Relaxed surfaces of La3Ca3Pt4 (R-3)

Miller indices refer to the conventional cell with roughly a = 8.9 Å, c = 34.0 Å. A slab's termination, or an adsorbate's site, needn't be the most stable one. Unless it was free, the lattice is the bulk crystal's, which may come from another functional.

A (01-12) slab (18 Ca, 18 La and 24 Pt atoms), relaxed in r2SCAN+rVV10:
60
Lattice="8.8729 0 0 0 12.636 0 0 0 28.4465" pbc="T T F"
Ca 6.779 6.489 7.973
Pt 5.153 12.193 8
La 2.361 0.186 8.056
Pt 0.711 5.978 8.111
Ca 0.878 8.826 8.408
La 5.488 2.451 8.484
Ca 0.117 3.355 9.111
La 4.44 9.614 9.254
Ca 3.242 5.571 9.472
Pt 2.892 2.465 9.749
La 7.589 11.81 9.654
Pt 7.171 8.768 9.808
Pt 6.303 4.683 10.213
Pt 1.819 11.059 10.203
Ca 4.44 0.09 10.813
La 8.857 6.376 10.768
Pt 2.555 8.127 10.946
Pt 7.046 1.813 10.95
La 1.208 1.047 11.751
Ca 5.548 7.244 11.796
Pt 1.652 4.079 11.853
Pt 6.029 10.349 11.921
La 4.478 3.346 12.129
Ca 0.03 9.563 12.093
La 3.322 10.295 12.962
Ca 7.818 3.955 13.068
La 6.543 0.282 13.538
Ca 2.203 6.547 13.518
Pt 3.461 0.652 13.635
Pt 7.903 6.943 13.634
Pt 5.406 2.753 14.812
Pt 0.975 9.044 14.812
Ca 2.234 3.149 14.929
La 6.766 9.414 14.909
Ca 5.491 5.741 15.378
La 1.114 12.038 15.484
La 8.831 6.35 16.317
Ca 4.407 0.133 16.354
Pt 7.28 11.983 16.525
Pt 2.784 5.617 16.594
Ca 7.761 2.452 16.651
La 3.229 8.649 16.695
Pt 1.882 1.569 17.5
Pt 6.263 7.883 17.496
Ca 8.869 9.606 17.634
La 4.453 3.32 17.678
Pt 7.006 5.013 18.233
Pt 2.618 11.273 18.244
Pt 6.138 0.928 18.638
Pt 1.544 7.231 18.697
La 5.721 10.522 18.792
Ca 1.195 4.125 18.975
La 8.869 0.082 19.192
Ca 4.319 6.341 19.336
Ca 3.558 0.87 20.038
La 7.821 7.245 19.962
Pt 3.725 3.718 20.336
La 2.075 9.51 20.39
Pt 8.156 10.139 20.446
Ca 6.53 3.207 20.474

A (0001) slab (18 Ca, 18 La and 24 Pt atoms), relaxed in r2SCAN+rVV10:
60
Lattice="8.8729 0 0 0 15.3683 0 0 0 27.1911" pbc="T T F"
La 8.825 0.021 7.88
Ca 6.545 5.223 8.989
Ca 5.521 10.713 9.002
Ca 1.306 7.157 9.053
Ca 1.05 3.248 9.25
Ca 5.489 14.663 9.205
Ca 2.203 12.869 9.288
Pt 7.296 1.864 9.43
Pt 7.964 13.104 9.432
Pt 2.329 0.429 9.522
Pt 7.262 8.048 9.494
Pt 3.415 5.132 9.584
Pt 2.774 9.9 9.603
La 4.418 2.502 10.093
La 8.87 10.329 10.121
Ca 4.491 7.698 10.722
Ca 8.824 15.353 11.271
Pt 5.489 4.982 11.797
Pt 6.266 9.914 11.821
Pt 5.944 0.463 11.899
Pt 1.681 8.188 11.903
Pt 1.852 2.21 11.958
Pt 0.964 12.657 12.005
La 7.769 7.225 12.184
La 7.623 3.069 12.276
La 2.463 5.136 12.3
La 3.235 10.748 12.312
La 6.763 12.731 12.282
La 3.227 14.88 12.421
Ca 4.436 2.561 13.596
Ca 0 10.246 13.596
La 5.646 5.611 14.77
La 1.25 2.054 14.915
La 2.11 7.76 14.909
La 5.638 9.743 14.879
La 6.41 15.355 14.891
La 1.104 13.266 15.008
Pt 7.021 2.912 15.233
Pt 7.909 7.835 15.186
Pt 2.929 4.66 15.292
Pt 7.192 12.303 15.288
Pt 3.384 0.141 15.394
Pt 2.607 10.577 15.37
Ca 0.049 5.138 15.92
Ca 4.382 12.793 16.469
La 4.455 2.621 17.098
La 0.003 10.162 17.07
Pt 6.099 10.591 17.588
Pt 5.458 15.359 17.607
Pt 6.543 4.694 17.669
Pt 1.61 12.443 17.697
Pt 1.577 3.259 17.761
Pt 0.909 7.387 17.759
Ca 7.823 1.874 17.941
Ca 6.67 7.622 17.903
Ca 3.384 5.828 17.986
Ca 7.567 13.334 18.138
Ca 3.351 9.778 18.189
Ca 2.328 15.268 18.202
La 0.048 5.101 19.312

A (10-11) slab (36 Ca, 36 La and 48 Pt atoms), relaxed in r2SCAN+rVV10:
120
Lattice="12.636 0 0 6.2304 16.6161 0 0 0 30.6438" pbc="T T F"
La 6.403 16.518 8.032
Ca 4.796 10.429 8.054
Ca 2.129 2.783 8.317
La 9.564 4.704 8.442
Ca 13.152 8.789 8.389
La 12.497 12.967 8.429
Ca 9.36 0.921 8.498
Pt 11.868 2.499 8.722
Pt 14.763 11.135 8.79
La 5.303 0.132 9.396
Pt 11.072 6.899 9.431
La 8.562 8.484 9.411
Pt 14.06 15.227 9.407
Ca 4.08 6.185 9.508
Pt 2.323 0.238 9.792
Pt 7.157 5.998 9.75
Pt 10.167 14.248 9.775
Pt 5.652 8.599 9.991
Ca 7.196 13.799 10.077
Pt 17.333 15.584 10.135
La 15.846 13.158 10.449
Pt 14.147 7.135 10.495
La 12.653 4.755 10.678
Pt 9.845 2.914 10.763
Pt 12.915 11.125 10.805
Ca 15.64 9.506 11.089
La 6.918 3.489 11.218
Ca 12.497 1.223 11.28
La 10.109 11.744 11.377
Ca 9.414 5.91 11.679
Ca 12.533 14.202 11.661
La 11.813 8.439 11.85
La 8.631 0.139 11.85
Ca 6.317 10.711 11.945
Ca 3.238 2.5 11.96
Pt 5.67 0.647 12.248
Pt 8.82 8.932 12.29
La 6.221 7.149 12.39
La 9.368 15.505 12.362
Pt 7.919 13.006 12.992
Ca 2.315 6.173 13.128
Ca 17.966 14.584 13.093
Pt 4.915 4.63 13.208
Pt 16.458 11.898 13.217
Pt 13.364 3.521 13.313
Pt 14.939 14.375 13.52
Pt 11.815 6.034 13.577
La 13.516 11.619 13.65
La 10.333 3.336 13.723
Pt 7.747 4.864 14.031
Pt 10.87 13.152 14.018
Pt 3.671 0.666 14.599
Ca 6.287 2.378 14.596
Pt 6.781 8.976 14.572
Ca 9.338 10.716 14.603
Ca 0.689 1.008 14.949
La 9.277 7.208 14.886
Ca 3.79 9.327 14.855
La 12.373 15.518 14.88
La 6.189 11.912 15.263
La 3.156 3.536 15.381
Ca 8.656 14.44 15.694
Ca 5.556 6.121 15.789
La 12.705 8.24 15.757
La 15.839 16.546 15.764
Ca 12.644 4.732 16.041
Ca 15.695 13.07 16.048
Pt 5.675 14.782 16.045
Pt 2.564 6.472 16.071
Pt 11.112 2.296 16.626
Pt 14.235 10.584 16.613
La 11.649 12.112 16.921
La 8.466 3.829 16.994
Pt 7.043 1.073 17.124
Pt 10.166 9.414 17.066
Pt 8.618 11.927 17.331
Pt 5.524 3.55 17.427
Pt 4.43 10.818 17.436
Ca 7.031 9.275 17.516
Ca 4.016 0.864 17.551
Pt 1.427 2.442 17.652
La 3.125 8.299 18.253
La 6.209 16.559 18.282
Pt 13.162 6.516 18.354
Pt 16.311 14.801 18.396
Ca 3.028 4.737 18.699
Ca 6.108 12.948 18.684
La 10.169 7.009 18.794
La 13.35 15.309 18.794
Ca 9.449 1.246 18.982
Ca 12.567 9.538 18.964
La 11.872 3.704 19.267
La 15.064 11.959 19.426
Ca 9.485 14.225 19.364
Ca 6.341 5.942 19.555
Pt 9.067 4.323 19.839
Pt 12.137 12.534 19.881
La 9.329 10.693 19.966
Pt 7.835 8.313 20.149
La 6.135 2.29 20.195
Pt 10.879 16.48 20.509
Ca 2.15 1.649 20.566
Pt 3.694 6.849 20.653
Pt 11.814 1.2 20.869
Pt 14.825 9.45 20.893
Pt 7.022 15.209 20.852
Ca 5.265 9.263 21.136
Pt 7.921 0.221 21.236
La 13.42 6.964 21.232
Pt 10.91 8.549 21.213
La 16.679 15.316 21.248
Pt 7.219 4.313 21.854
Pt 10.114 12.949 21.922
Ca 12.622 14.527 22.146
La 9.484 2.481 22.215
La 12.417 10.744 22.202
Ca 8.83 6.659 22.255
Ca 7.217 12.665 22.327
Ca 4.55 5.019 22.59
La 9.173 15.546 22.612

A (10-10) slab (36 Ca, 36 La and 48 Pt atoms), relaxed in r2SCAN+rVV10:
120
Lattice="8.8729 0 0 0 34.6532 0 0 0 24.6392" pbc="T T F"
Ca 3.469 33.426 7.801
Ca 5.417 12.606 8.028
La 3.424 15.932 8.022
La 5.565 30.078 8.079
Ca 8.855 17.292 8.159
Pt 2.64 18.908 8.234
Pt 2.427 1.629 8.268
La 6.202 7.138 8.347
Ca 0.01 3.518 8.36
Pt 6.123 4.229 8.394
Ca 2.334 10.229 8.424
Pt 6.3 21.439 8.367
Ca 6.425 24.379 8.355
Ca 0.181 31.145 8.379
La 0.053 13.781 8.532
La 0.112 20.876 8.483
La 8.858 -0.002 8.565
Pt 3.486 24.825 8.622
La 2.462 27.676 8.551
Pt 3.393 7.308 8.674
Pt 6.272 15.665 8.848
Pt 5.246 27.191 8.84
La 3.37 4.397 8.912
Pt 5.128 9.766 8.911
Pt 6.419 32.982 8.889
Ca 3.534 21.912 8.998
Ca 5.53 1.337 9.095
La 5.597 18.664 9.097
Pt 2.984 30.653 9.11
Pt 2.807 13.22 9.191
Ca 7.627 10.283 10.3
Pt 1.607 15.607 10.341
Ca 1.094 24.385 10.316
Pt 1.683 33.011 10.274
La 1.09 7.021 10.447
La 7.613 27.605 10.427
Pt 7.042 13.213 10.558
Pt 7.086 30.585 10.56
Pt 7.958 19.033 10.681
Pt 7.957 1.681 10.797
La 2.042 18.586 10.9
Ca 2.159 1.272 11.017
La 4.528 32.405 11.021
Pt 0.976 4.074 11.101
La 6.767 4.502 11.115
La 4.332 11.485 11.121
Ca 4.482 14.936 11.14
Pt 1.03 21.476 11.052
Ca 4.448 28.901 11.147
Ca 4.379 8.099 11.207
Ca 6.745 21.869 11.15
La 4.424 25.379 11.174
Pt 1.821 9.885 11.301
Pt 1.89 27.233 11.315
Pt 7.203 7.438 11.386
La 7.783 16.092 11.362
Pt 7.286 24.799 11.448
La 1.268 30.191 11.594
Ca 7.859 33.408 11.635
Ca 1.101 12.804 11.75
Ca 3.336 21.849 12.889
Ca 5.451 1.245 13.004
La 3.168 4.462 13.046
Pt 6.023 9.854 13.192
Pt 2.546 7.421 13.324
La 5.527 18.561 13.277
Pt 2.616 24.768 13.338
Pt 6.107 27.215 13.253
Ca 0.058 26.554 13.433
Ca 8.861 5.752 13.492
La 0.012 9.274 13.465
Ca 6.564 12.784 13.489
Ca 8.827 19.718 13.499
La 0.105 23.168 13.518
La 6.543 30.151 13.525
Pt 3.461 30.579 13.538
La 8.781 2.248 13.618
Pt 3.407 13.177 13.587
Ca 2.278 33.381 13.622
La 2.395 16.067 13.739
Pt 5.352 32.973 13.842
Pt 5.352 15.621 13.958
Pt 6.224 4.069 14.079
Pt 6.267 21.44 14.081
La 5.697 7.048 14.213
La 3.346 27.632 14.192
Ca 3.342 10.268 14.323
Pt 2.829 19.046 14.298
Ca 5.683 24.37 14.339
Pt 2.754 1.643 14.365
Pt 1.63 21.433 15.448
Pt 1.452 4 15.529
La 7.712 15.99 15.542
Ca 7.78 33.316 15.544
Ca 0.903 12.741 15.641
Pt 8.182 24.888 15.728
La 1.067 30.256 15.727
Pt 6.891 1.671 15.751
Pt 8.063 7.462 15.799
Pt 7.037 18.988 15.791
Pt 0.95 9.829 16.017
Pt 1.044 27.345 15.965
La 4.451 0.002 16.075
La 1.974 6.977 16.088
La 4.383 20.872 16.108
La 4.325 13.777 16.156
Ca 2.102 24.424 16.215
Pt 7.187 30.424 16.245
Ca 4.255 3.508 16.26
Ca 6.884 10.274 16.284
Pt 7.009 13.215 16.272
La 7.107 27.515 16.292
Ca 4.427 31.135 16.28
Pt 1.796 15.746 16.405
Pt 2.009 33.024 16.371
Ca 4.454 17.361 16.48
La 7.744 4.575 16.56
La 1.012 18.721 16.617
Ca 7.892 22.047 16.612
Ca 0.967 1.227 16.838

A (2 -1 -1 12) slab (45 Ca, 45 La and 60 Pt atoms), relaxed in r2SCAN+rVV10:
150
Lattice="15.3683 0 0 5.1228 21.174 0 0 0 26.3684" pbc="T T F"
Ca 2.764 3.214 7.724
La 13.009 13.93 7.841
Ca 5.037 8.321 7.975
La 8.223 10.082 8.008
Pt 10.342 14.989 8.089
Ca 18.634 20.581 8.093
Ca 7.098 20.673 8.05
La 12.401 10.084 8.158
Ca 17.868 16.162 8.174
La 15.359 19.028 8.25
Pt 15.323 4.353 8.341
La 7.693 5.613 8.326
Ca 7.664 13.583 8.277
La 17.915 10.999 8.421
Pt 5.545 11.353 8.422
Pt 5.577 15.69 8.374
Ca 7.584 0.438 8.466
Pt 10.741 0.696 8.513
La 12.718 2.844 8.493
Pt 10.764 5.001 8.495
Pt 4.68 5.452 8.494
Pt 14.874 16.052 8.573
Pt 4.412 1.009 8.712
Pt 14.844 11.618 8.677
Ca 8.294 17.045 8.748
Pt 10.434 12.075 8.784
Pt 15.495 1.615 8.922
La 13.318 6.353 8.897
La 1.885 6.453 8.913
Ca 12.14 17.24 8.912
Pt 7.546 8.2 9.986
Pt 17.704 18.65 10.045
La 5.07 17.661 10.238
Ca 5.626 3.074 10.294
Ca 10.234 7.066 10.321
Pt 3.009 8.855 10.325
Ca 9.657 3.036 10.374
La 15.881 13.718 10.42
La 4.667 13.77 10.351
Pt 13.37 19.459 10.392
Ca 10.119 20.047 10.585
La 15.338 9.524 10.739
Pt 7.227 19.55 10.749
La 2.525 1.471 10.786
Pt 2.902 4.504 10.791
Pt 12.482 8.911 10.794
La 10.271 14.39 10.804
Pt 13.18 15.108 10.819
Ca 12.859 12.065 10.877
Pt 7.24 15.269 10.871
Pt 12.352 4.591 10.999
La 5.717 10.296 11.032
Ca 15.322 3.867 11.12
La 5.109 6.485 11.093
Pt 7.836 5.279 11.17
La 9.831 10.406 11.238
Pt 18.06 15.841 11.244
Ca 15.361 17.126 11.175
Ca 16.094 20.924 11.18
Ca 19.915 21.105 11.315
La 7.676 0.203 12.564
La 8.165 17.385 12.642
Pt 4.94 1.274 12.663
Ca 1.933 6.829 12.749
Ca 17.963 10.759 12.672
La 12.255 17.491 12.706
Ca 13.443 6.722 12.771
Pt 15.241 11.949 12.804
Pt 10.704 8.188 13.143
Pt 4.547 8.489 13.106
Pt 10.79 12.399 13.119
La 7.618 13.31 13.144
Pt 9.787 2.145 13.225
Ca 12.723 2.588 13.188
La 10.246 5.167 13.184
Ca 7.768 7.745 13.181
Pt 4.798 12.666 13.207
Ca 5.123 15.754 13.184
La 17.995 18.198 13.224
Pt 5.447 18.842 13.161
Pt 14.824 19.109 13.249
Pt 0.576 1.844 13.263
Ca 3.19 3.505 13.619
Ca 7.048 3.612 13.597
Pt 10.373 19.558 13.565
Pt 15.551 9.059 13.706
La 13.359 14.016 13.663
La 17.448 14.122 13.726
Ca 7.651 20.748 13.696
La 12.815 10.131 13.805
Ca 5.699 10.402 15.053
Pt 7.553 15.666 15.124
La 15.782 21.101 15.13
Pt 12.655 5.054 15.198
Ca 5.169 6.466 15.248
Ca 9.52 10.584 15.188
Ca 10.253 14.382 15.194
La 14.774 0.037 15.336
La 15.382 3.849 15.275
Pt 8.139 5.742 15.37
Pt 18.374 16.238 15.497
Pt 12.434 16.399 15.549
Ca 12.754 19.442 15.492
La 5.153 0.809 15.63
Pt 8.009 1.422 15.575
Pt 2.221 5.829 15.577
La 2.597 8.862 15.582
Pt 3.018 11.957 15.62
La 15.343 17.117 15.564
Ca 15.495 11.461 15.783
La 9.733 17.789 15.948
Pt 2.114 1.478 16.044
Ca 10.257 3.267 16.047
Ca 10.834 7.297 15.994
Pt 12.243 12.048 15.976
La 5.579 17.737 16.018
Ca 14.865 7.259 16.075
La 5.175 13.847 16.131
Pt 7.909 12.857 16.323
Pt 12.945 2.133 16.382
Pt 4.996 8.718 17.446
La 3.238 3.88 17.456
La 7.173 3.98 17.472
Ca 13.474 14.268 17.456
Ca 17.32 14.462 17.62
Pt 15.18 19.432 17.585
Pt 16.079 9.324 17.657
Pt 10.77 19.889 17.692
Pt 10.74 15.456 17.795
Pt 15.811 4.881 17.875
Pt 9.727 5.332 17.874
La 7.773 7.489 17.875
Pt 9.75 9.637 17.855
Ca 12.907 9.896 17.903
Pt 20.069 20.155 17.946
La 7.698 20.508 17.948
La 12.798 4.72 18.042
Pt 5.168 5.981 18.028
Pt 4.668 15.817 17.995
La 10.255 12.479 18.119
Ca 17.95 17.924 18.091
La 8.09 0.25 18.21
Ca 7.746 15.345 18.194
Ca 3.147 10.834 18.318
Ca 6.98 10.926 18.276
Pt 15.271 16.518 18.28
La 12.268 0.251 18.36
Ca 15.454 2.013 18.394
La 12.604 17.578 18.528
Ca 2.359 7.119 18.645

A (3 -1 -2 10) slab (45 Ca, 45 La and 60 Pt atoms), relaxed in r2SCAN+rVV10:
150
Lattice="15.4401 0 0 -5.0989 22.915 0 0 0 26.8141" pbc="T T F"
Pt 0.074 13.375 8.143
La 1.479 22.639 8.149
Pt 7.875 13.601 8.216
Ca 9.171 22.731 8.197
La -0.358 16.22 8.263
Ca 7.562 16.487 8.392
Ca 9.055 10.934 8.463
Ca 2.814 14.343 8.507
La 1.363 10.805 8.602
Ca 8.087 4.967 8.675
La 0.371 4.937 8.847
La 10.547 14.395 8.763
Ca 2.535 0.366 8.902
La 10.315 0.435 8.993
Pt 9.212 7.809 8.98
Pt 1.522 7.683 9.06
Pt 7.847 2.001 9.239
Pt 10.454 3.297 9.25
La 3.877 17.746 9.325
Ca -2.318 11.936 9.365
La 5.512 12.206 9.375
Ca -3.801 17.934 9.351
Pt 3.435 20.848 9.358
Pt 0.174 2.099 9.486
Pt 2.663 3.41 9.472
Pt -4.313 20.968 9.479
Pt 5.453 15.234 9.807
Pt -2.311 15.255 9.919
Ca 11.355 5.914 10.036
La 3.595 5.994 10.14
Ca -1.1 8.245 10.136
La 6.678 8.252 10.182
Pt 1.565 16.555 10.453
Pt -0.222 22.374 10.467
Pt 9.448 16.494 10.617
Ca 8.736 19.751 10.555
Pt 7.446 22.439 10.585
La 5.166 2.369 10.665
La 1.045 19.732 10.659
Ca 12.919 2.468 10.75
Pt 2.943 12.075 10.798
Pt 10.569 12.112 10.817
La 0.22 13.757 10.964
Ca 7.997 13.828 11.027
Pt -0.027 10.764 11.137
La 10.323 9.17 11.19
Pt 7.59 10.823 11.169
Ca 2.593 9.134 11.313
Pt 8.685 6.309 11.434
La -5.07 22.907 11.415
Ca 2.61 22.894 11.39
Pt 0.937 6.264 11.516
La 9.098 3.165 11.737
Ca -2.481 20.608 11.7
La 5.22 20.657 11.72
Ca 1.321 3.259 12.003
La 3.7 14.658 12.062
Ca -1.158 16.941 12.109
La 6.685 16.903 12.145
Pt 2.918 0.719 12.191
Ca 11.489 14.549 12.236
Pt 10.618 0.738 12.29
Pt 4.867 7.772 12.542
Pt 12.592 7.843 12.466
Ca 12.883 10.991 12.837
La 5.139 10.889 12.925
Ca 13.99 5.319 13.012
La 6.399 5.361 13.105
La 10.346 17.712 13.189
Ca 2.541 17.752 13.153
Pt 6.632 2.15 13.268
Pt 14.35 2.133 13.404
La 0 8.589 13.407
Ca 7.72 8.589 13.407
Pt 1.09 15.045 13.41
Pt 7.638 19.43 13.365
Pt -0.046 19.467 13.396
Pt 10.387 20.626 13.418
Pt 2.704 20.663 13.449
Pt 8.808 15.029 13.546
La -0.004 22.382 13.625
La 9.041 11.818 13.709
Ca 7.8 22.341 13.661
Ca 1.45 11.859 13.802
La 10.301 6.29 13.889
Ca 2.557 6.187 13.977
Pt 2.849 9.335 14.349
Pt 10.573 9.406 14.272
Pt 4.822 16.44 14.524
Ca 3.951 2.629 14.578
Pt -2.918 16.46 14.623
Ca 1.158 0.237 14.705
La 8.755 0.275 14.669
La 11.74 2.521 14.753
Ca -1.321 13.92 14.811
La 6.342 14.013 15.077
La 5.122 19.436 15.094
Ca -2.618 19.486 15.114
Pt -0.937 10.914 15.298
Pt 6.755 10.869 15.38
La -0.028 17.186 15.399
Ca 7.731 17.2 15.424
Ca 12.847 8.045 15.501
Pt 7.85 6.355 15.645
La 5.117 8.008 15.624
Pt 0.027 6.414 15.677
Ca 7.443 3.35 15.788
La -0.22 3.421 15.85
Pt 4.871 5.066 15.997
Pt 12.497 5.104 16.016
Ca 2.521 14.71 16.064
La 10.274 14.809 16.149
Pt 5.992 0.685 16.198
Pt 2.895 17.655 16.229
La 9.296 20.361 16.155
Pt 10.564 17.719 16.347
Ca 1.605 20.342 16.259
Pt 13.875 0.623 16.361
La 8.762 8.926 16.632
Ca 1.1 8.933 16.678
La 11.845 11.184 16.674
Ca 4.085 11.265 16.778
Pt 2.311 1.923 16.895
Pt 9.987 1.944 17.008
Pt -2.663 13.769 17.342
Pt -0.174 15.079 17.328
Pt -0.786 19.125 17.335
La 9.929 4.972 17.439
Ca 2.318 5.243 17.449
Pt 6.906 19.246 17.456
Ca -1.298 22.16 17.463
La 6.464 22.347 17.489
Pt 4.986 13.881 17.565
Pt 7.594 15.177 17.575
Pt 6.228 9.37 17.834
Pt -1.522 9.495 17.755
La 5.125 16.743 17.821
Ca -2.535 16.812 17.912
La -0.371 12.241 17.967
La 4.893 2.783 18.051
Ca 7.353 12.211 18.139
La -1.363 6.373 18.212
Ca 12.626 2.835 18.307
Ca 7.878 0.691 18.422
Ca 6.386 6.245 18.351
La 0.358 0.958 18.551
Pt 7.566 3.578 18.598
Ca 1.171 17.363 18.617
Pt -0.074 3.804 18.671
La 8.863 17.454 18.665

A (3-2-12) slab (36 Ca, 36 La and 48 Pt atoms), relaxed in r2SCAN+rVV10:
120
Lattice="15.4401 0 0 -0.1434 17.8074 0 0 0 25.7775" pbc="T T F"
Ca 7.431 13.493 7.837
La 10.185 3.886 7.954
Pt 15.316 10.458 8.014
La 15.13 13.398 8.042
Ca 2.493 3.89 8.112
Pt 4.864 2.196 8.215
Pt 12.401 2.225 8.244
Pt 11.612 6.291 8.245
Ca 14.085 17.589 8.21
Pt 3.849 6.48 8.27
La 1.375 7.928 8.292
Ca 9.055 7.879 8.325
Pt 7.523 10.553 8.261
Ca 2.652 11.271 8.347
La 6.408 17.547 8.324
La 10.222 11.253 8.69
La 13.99 4.594 8.849
Ca 6.246 4.791 8.819
Ca 12.955 8.864 8.921
Ca 11.418 14.626 8.937
Ca 2.551 0.435 9.037
La 5.268 8.847 9.061
La 3.553 14.594 9.054
Pt 7.86 2.208 9.223
La 10.315 0.407 9.257
Pt 0.065 2.173 9.301
Pt 13.058 12.149 9.393
Pt 5.381 12.188 9.391
Pt 0.753 15.746 9.488
Pt 8.575 15.747 9.487
Pt 2.529 8.997 10.626
Pt 1.476 13.19 10.61
Pt 9.288 13.183 10.641
Pt 10.283 9.105 10.689
Pt 4.688 16.877 10.663
Pt 12.479 16.879 10.696
La -0.012 10.715 10.815
La 5.059 2.178 10.932
Ca 12.865 2.132 11.009
La 11.467 6.307 11.048
Ca 7.662 10.702 11.046
Ca 3.717 6.191 11.081
La 6.51 14.503 11.193
Ca 14.139 14.447 11.293
La 15.289 17.794 11.498
Ca 7.56 17.775 11.57
Ca 1.137 3.344 11.679
La 8.759 3.29 11.715
La 3.828 11.533 11.69
Ca 7.677 7.085 11.815
La -0.004 7.108 11.944
Ca 11.601 11.621 11.872
Pt 13.84 4.687 12.032
Pt 5.238 8.822 11.95
Pt 12.97 8.862 11.966
Pt 6.083 4.647 12.14
Ca 2.387 15.613 12.148
La 10.202 15.591 12.11
Pt 2.826 0.841 12.171
Pt 10.571 0.865 12.267
Pt 9.968 5.808 13.511
Pt 14.456 2.026 13.638
Pt 2.273 5.831 13.607
Ca 2.569 8.867 13.63
Pt 6.7 1.986 13.745
La 10.194 8.889 13.667
Pt 7.426 15.618 13.812
Pt 15.158 15.658 13.827
La 4.959 17.372 13.834
Ca 8.795 12.859 13.906
Ca 12.719 17.395 13.963
Ca 3.962 3.328 14.098
La 11.78 3.383 14.062
La 1.127 12.947 14.088
Ca 12.836 6.705 14.208
La 5.107 6.686 14.28
Ca 6.256 10.033 14.484
La 13.886 9.977 14.584
La 9.072 0.366 14.729
Ca 1.382 0.482 14.696
Ca 12.733 13.778 14.731
La 0.04 4.495 14.845
Ca 7.674 4.541 14.769
La 4.967 13.765 14.963
Pt 0.267 7.603 15.114
Pt 7.917 7.601 15.081
Pt 11.108 11.297 15.137
Pt 10.113 15.375 15.089
Pt 3.479 11.29 15.168
Pt 2.426 15.483 15.151
Pt 4.202 8.734 16.289
Pt 11.821 8.733 16.29
Pt 7.338 12.331 16.384
Pt 15.014 12.292 16.387
Pt 5.034 4.5 16.476
La 10.224 6.266 16.521
Pt 12.679 4.465 16.554
Ca 2.548 6.238 16.741
La 1.403 9.886 16.724
La 15.128 15.633 16.716
Ca 8.978 9.855 16.84
La 6.549 2.078 16.928
Ca 7.441 15.616 16.857
Ca 14.293 1.882 16.959
La 10.173 13.227 17.088
Ca 2.304 13.209 17.431
Pt 1.25 0.193 17.507
Pt 8.927 0.381 17.533
Pt 8.139 4.447 17.534
La 13.988 6.934 17.453
Pt 12.872 13.927 17.516
La 3.581 16.552 17.486
Ca 11.34 16.601 17.453
Pt 0.235 4.477 17.562
Ca 6.31 6.892 17.568
Ca 2.606 2.782 17.666
La 5.266 11.082 17.735
La 10.354 2.787 17.823
Pt 5.08 14.022 17.763
Ca 12.964 10.987 17.94

A (3-1-24) slab (36 Ca, 36 La and 48 Pt atoms), relaxed in r2SCAN+rVV10 with the first 58 atoms held:
120
Lattice="12.636 0 0 6.2304 22.6335 0 0 0 28.2664" pbc="T T F"
La 6.151 3.584 12.118
Pt 13.416 8.407 12.221
Ca 15.618 14.803 12.185
Pt 10.167 19.677 12.212
Pt 4.81 9.649 12.322
Pt 14.248 20.951 12.257
Pt 3.664 5.335 12.44
Ca 9.516 0.859 12.465
La 6.242 12.195 12.489
La 11.85 13.601 12.464
Pt 13.123 16.599 12.469
Ca 7.111 19.382 12.538
Ca 2.428 2.311 12.584
La 10.386 8.164 12.558
Ca 13.323 5.527 12.929
Ca 6.236 6.979 13.048
Ca 14.87 11.09 12.975
Pt 8.858 13.873 13.043
La 10.132 16.871 13.049
La 15.74 18.277 13.023
La 11.596 22.307 12.955
Pt 12.088 2.503 13.073
Pt 17.172 20.823 13.191
Pt 7.734 9.521 13.255
Pt 11.815 10.795 13.3
Ca 6.364 15.669 13.327
Pt 8.565 22.065 13.292
La 9.601 4.255 13.395
La 3.115 7.838 14.133
Ca 12.548 19.155 14.133
Ca 12.503 0.008 14.939
La 9.266 11.422 14.871
Pt 7.052 4.882 14.966
Pt 11.132 6.156 15.011
Pt 16.531 16.245 14.974
Pt 7.925 17.488 15.076
Pt 10.008 1.804 15.223
Ca 12.631 8.697 15.218
Pt 6.779 13.174 15.194
La 9.357 20.034 15.243
La 14.965 21.439 15.217
Ca 3.996 4.587 15.291
Ca 5.543 10.15 15.337
La 13.501 16.003 15.311
La 8.481 7.512 15.709
Ca 3.802 13.366 15.683
Ca 5.349 18.928 15.729
La 7.017 2.076 15.803
La 12.625 3.482 15.777
Pt 15.203 10.341 15.826
Ca 9.351 14.818 15.802
Pt 11.974 21.711 15.797
Pt 14.056 6.028 15.945
Pt 5.45 7.27 16.046
Pt 10.849 17.359 16.009
Ca 3.249 0.874 16.081
La 12.716 12.093 16.149
Pt 14.93 18.633 16.054
Ca 12.546 0.041 8.056
La 9.261 11.12 8.155
La 16.034 14.804 8.836
La 3.627 3.803 9.5
La 8.293 5.599 9.586
Ca 12.628 15.469 9.65
La 7.335 0.827 9.684
Pt 10.262 0.822 9.702
Pt 9.78 8.822 9.741
Pt 6.999 11.969 9.654
Pt 11.108 12.861 9.654
Pt 1.81 1.63 9.795
Pt 6.56 20.344 9.825
Ca 3.972 11.448 9.877
Ca 5.577 17.421 9.865
Ca 9.32 21.521 10.032
Ca 16.3 20.526 10.093
Ca 11.884 3.225 10.177
La 12.56 10.373 10.183
La 8.549 14.373 10.174
La 6.939 9.004 10.34
Pt 15.194 17.131 10.262
Pt 5.65 5.959 10.387
Pt 14.13 12.981 10.408
Pt 5.52 14.435 10.546
Pt 4.653 1.467 10.692
Ca 3.165 7.658 10.656
La 12.711 19.056 10.746
Pt 8.828 3.108 10.759
La 6.244 22.63 11.448
Ca 9.42 11.279 11.481
Ca 9.437 4.401 16.784
La 6.221 15.701 16.825
Pt 0.57 1.294 17.52
La 12.473 19.323 17.537
Pt 4.85 2.912 17.562
Ca 2.984 7.853 17.603
Pt 10.15 12.592 17.727
Pt 14.141 14.018 17.815
Pt 10.017 20.899 17.837
La 12.03 6.572 18.017
Pt 13.078 9.769 18.024
La 10.253 1.269 18.085
La 6.283 5.378 18.094
Ca 7.091 12.497 18.075
Ca 8.733 17.902 18.131
Ca 15.753 16.684 18.227
La 10.176 9.761 18.288
La 11.554 15.308 18.392
Pt 9.103 6.803 18.511
La 15.66 11.532 18.478
Pt 4.461 13.986 18.452
Pt 5.851 17.969 18.468
Ca 7.213 21.242 18.494
Pt 7.718 2.838 18.607
Ca 2.234 3.509 18.646
Pt 11.779 3.691 18.623
Pt 8.682 14.91 18.569
Ca 5.63 0.464 18.797
Ca 12.342 12.098 19.719
La 9.536 4.47 20.151
Ca 6.365 15.672 20.184
